Relaxed structures: P63/mmc TaS2(0001) on Pnna SnWO4(010)

6 cells of TaS2(0001) on 2 of SnWO4(010), with [1-100] along [100]; the film is strained by −0.1% and −3.3% in the plane and +1.5% along its normal. The learned potential PET-MAD placed the film on the substrate, for up to three pairs of terminations. DFT then relaxed up to 6 Å on each side of the interface, with the rest of the substrate held and the rest of the film rigid, and the same atoms of each slab alone.

The interface (64 O, 24 S, 16 Sn, 12 Ta and 16 W atoms), relaxed in r2SCAN+rVV10:
132
Lattice="0 5.5638 0 -9.9595 0 0 0 0 48" pbc="T T F"
Sn -6.196 3.904 6.811
Sn -1.216 3.904 6.811
O -5.584 2.086 7.66
O -0.604 2.086 7.66
O -9.495 4.723 7.708
O -4.515 4.723 7.708
O -7.212 3.66 8.749
O -2.232 3.66 8.749
O -7.641 0.748 8.793
O -2.661 0.748 8.793
W -6.26 1.724 9.325
W -1.28 1.724 9.325
W -8.725 4.558 9.367
W -3.746 4.558 9.367
O -5.145 0.427 9.903
O -0.165 0.427 9.903
O -9.7 3.183 9.934
O -4.72 3.183 9.934
O -6.981 2.248 10.995
O -2.001 2.248 10.995
O -7.972 5.019 11.058
O -2.992 5.019 11.058
Sn -8.573 1.391 12.226
Sn -3.593 1.391 12.226
Sn -6.366 4.173 12.226
Sn -1.387 4.173 12.226
O -6.977 0.553 13.443
O -1.998 0.553 13.443
O -7.962 3.335 13.443
O -2.982 3.335 13.443
O -9.958 2.081 14.585
O -4.978 2.081 14.585
O -4.981 4.863 14.585
O -0.001 4.863 14.585
W -6.225 0.894 15.143
W -1.245 0.894 15.143
W -8.714 3.675 15.143
W -3.735 3.675 15.143
O -7.471 2.081 15.7
O -2.491 2.081 15.7
O -7.468 4.863 15.7
O -2.489 4.863 15.7
O -5.472 0.553 16.843
O -0.492 0.553 16.843
O -9.467 3.335 16.843
O -4.487 3.335 16.843
Sn -8.856 1.391 18.06
Sn -3.877 1.391 18.06
Sn -6.083 4.173 18.06
Sn -1.103 4.173 18.06
O -5.472 2.229 19.276
O -0.492 2.229 19.276
O -9.467 5.011 19.276
O -4.487 5.011 19.276
O -7.471 0.701 20.419
O -2.491 0.701 20.419
O -7.468 3.483 20.419
O -2.489 3.483 20.419
W -6.225 1.888 20.977
W -1.245 1.888 20.977
W -8.714 4.67 20.977
W -3.735 4.67 20.977
O -9.958 0.701 21.534
O -4.978 0.701 21.534
O -4.981 3.483 21.534
O -0.001 3.483 21.534
O -6.977 2.229 22.677
O -1.998 2.229 22.677
O -7.962 5.011 22.677
O -2.982 5.011 22.677
Sn -8.573 1.391 23.893
Sn -3.593 1.391 23.893
Sn -6.366 4.173 23.893
Sn -1.387 4.173 23.893
O -6.979 0.503 25.045
O -1.985 0.499 25.018
O -7.946 3.285 25.098
O -2.973 3.293 25.108
O -0.247 2.343 26.146
O -5.232 2.338 26.185
O -9.813 5.093 26.176
O -4.843 5.082 26.252
W -6.222 0.97 26.748
W -1.213 0.961 26.717
W -8.685 3.796 26.775
W -3.696 3.78 26.805
O -7.739 1.906 27.313
O -2.738 1.87 27.27
O -7.339 4.805 27.327
O -2.337 4.8 27.321
O -5.529 0.817 28.432
O -0.489 0.818 28.396
O -9.393 3.447 28.425
O -4.318 3.37 28.474
Sn -3.72 1.478 29.238
Sn -8.761 1.652 29.287
S -6.795 2.715 32.008
S -3.492 2.737 32.043
S -0.167 2.708 32
S -8.462 5.477 32.011
S -5.135 5.51 32.001
S -1.835 5.507 31.999
Ta -6.812 0.846 33.571
Ta -0.159 0.839 33.571
Ta -3.482 0.853 33.589
Ta -8.462 3.631 33.583
Ta -5.155 3.658 33.597
Ta -1.817 3.656 33.588
S -6.806 2.708 35.148
S -0.164 2.705 35.138
S -8.464 5.493 35.15
S -3.483 2.726 35.152
S -5.146 5.514 35.154
S -1.822 5.506 35.154
S -8.464 1.829 38.112
S -5.144 1.829 38.112
S -1.824 1.829 38.112
S -6.804 4.611 38.112
S -3.484 4.611 38.112
S -0.164 4.611 38.112
Ta -6.806 0.918 39.676
Ta -3.487 0.918 39.676
Ta -0.167 0.918 39.676
Ta -8.466 3.7 39.676
Ta -5.147 3.7 39.676
Ta -1.827 3.7 39.676
S -8.468 1.834 41.251
S -5.149 1.834 41.251
S -1.829 1.834 41.251
S -6.809 4.616 41.251
S -3.489 4.616 41.251
S -0.169 4.616 41.251

The strained slab of P63/mmc TaS2(0001) alone (24 S and 12 Ta atoms), relaxed in r2SCAN+rVV10:
36
Lattice="0 5.5638 0 -9.9595 0 0 0 0 22.4" pbc="T T F"
S -6.795 2.726 6.577
S -3.475 2.726 6.577
S -0.155 2.726 6.577
S -8.455 5.508 6.577
S -5.135 5.508 6.577
S -1.815 5.508 6.577
Ta -6.795 0.868 8.151
Ta -3.475 0.868 8.151
Ta -0.155 0.868 8.151
Ta -8.455 3.65 8.151
Ta -5.135 3.65 8.151
Ta -1.815 3.65 8.151
S -6.795 2.725 9.717
S -3.475 2.725 9.717
S -0.156 2.725 9.717
S -8.455 5.507 9.717
S -5.135 5.507 9.717
S -1.816 5.507 9.717
S -8.463 1.807 12.688
S -5.143 1.807 12.688
S -1.824 1.807 12.688
S -6.803 4.589 12.688
S -3.483 4.589 12.688
S -0.164 4.589 12.688
Ta -6.806 0.896 14.252
Ta -3.486 0.896 14.252
Ta -0.166 0.896 14.252
Ta -8.466 3.678 14.252
Ta -5.146 3.678 14.252
Ta -1.826 3.678 14.252
S -8.468 1.812 15.828
S -5.148 1.812 15.828
S -1.828 1.812 15.828
S -6.808 4.593 15.828
S -3.488 4.593 15.828
S -0.169 4.593 15.828
